Relaxed crystal structures

Gd2MgFeO6 (R-3), relaxed in r2SCAN+U:
{"group": "R-3", "cell": {"a": 5.446, "c": 12.724}, "sites": [["Gd", "6c", 0, 0, 0.2547], ["Mg", "3a", 0, 0, 0], ["Fe", "3b", 0, 0, 0.5], ["O", "18f", 0.0169, 0.4265, 0.2489]]}

LiMn2FeO6 (R3), relaxed in r2SCAN+U:
{"group": "R3", "cell": {"a": 4.892, "c": 13.635}, "sites": [["Mn", "3a", 0, 0, 0.156], ["Fe", "3a", 0, 0, 0.3559], ["Li", "3a", 0, 0, 0.6304], ["Mn", "3a", 0, 0, 0.8397], ["O", "9b", 0.3156, 0.0292, 0.2425], ["O", "9b", -0.3187, -0.0122, 0.7538]]}

Ni2MnFeO6 (R3), relaxed in r2SCAN+U:
{"group": "R3", "cell": {"a": 4.964, "c": 13.55}, "sites": [["Fe", "3a", 0, 0, 0.155], ["Ni", "3a", 0, 0, 0.3567], ["Ni", "3a", 0, 0, 0.6522], ["Mn", "3a", 0, 0, 0.8495], ["O", "9b", 0.3215, 0.0159, 0.2494], ["O", "9b", -0.3026, -0.0099, 0.756]]}

LiNi2FeO6 (R3), relaxed in r2SCAN+U:
{"group": "R3", "cell": {"a": 4.823, "c": 13.456}, "sites": [["Ni", "3a", 0, 0, 0.159], ["Fe", "3a", 0, 0, 0.3564], ["Li", "3a", 0, 0, 0.6308], ["Ni", "3a", 0, 0, 0.8381], ["O", "9b", 0.314, 0.0276, 0.2432], ["O", "9b", -0.3193, -0.0147, 0.7548]]}

LiCo2FeO6 (P1), relaxed in r2SCAN+U:
{"group": "P1", "cell": {"a": 4.807, "b": 4.823, "c": 5.264, "alpha": 116.59, "beta": 90.71, "gamma": 119.13}, "sites": [["Li", "1a", 0, 0, 0], ["Co", "1a", 0.4739, 0.9515, 0.4187], ["Co", "1a", 0.8047, 0.5853, 0.3787], ["Fe", "1a", 0.2835, 0.5509, 0.8247], ["O", "1a", 0.0742, 0.4903, 0.1678], ["O", "1a", 0.2069, 0.0608, 0.6288], ["O", "1a", 0.4219, 0.0906, 0.1641], ["O", "1a", 0.5773, 0.7666, 0.6302], ["O", "1a", 0.6802, 0.7504, 0.1672], ["O", "1a", 0.8682, 0.4397, 0.632]]}

LiMn2FeO6 (R3), relaxed in r2SCAN+U:
{"group": "R3", "cell": {"a": 4.934, "c": 13.136}, "sites": [["Mn", "3a", 0, 0, 0.162], ["Fe", "3a", 0, 0, 0.37], ["Mn", "3a", 0, 0, 0.6612], ["Li", "3a", 0, 0, 0.8731], ["O", "9b", 0.2812, -0.0346, 0.2581], ["O", "9b", 0.0297, -0.2925, 0.7557]]}

LiMn2FeO6 (R3), relaxed in HSE06:
{"group": "R3", "cell": {"a": 4.908, "c": 13.072}, "sites": [["Mn", "3a", 0, 0, 0.162], ["Fe", "3a", 0, 0, 0.3701], ["Mn", "3a", 0, 0, 0.6611], ["Li", "3a", 0, 0, 0.8744], ["O", "9b", 0.2785, -0.0384, 0.2577], ["O", "9b", 0.0316, -0.2925, 0.755]]}

LiFeCr2O6 (R3), relaxed in r2SCAN+U:
{"group": "R3", "cell": {"a": 4.946, "c": 13.247}, "sites": [["Cr", "3a", 0, 0, 0.16], ["Fe", "3a", 0, 0, 0.3672], ["Cr", "3a", 0, 0, 0.659], ["Li", "3a", 0, 0, 0.8737], ["O", "9b", 0.2856, -0.0361, 0.2563], ["O", "9b", 0.0312, -0.2967, 0.7539]]}
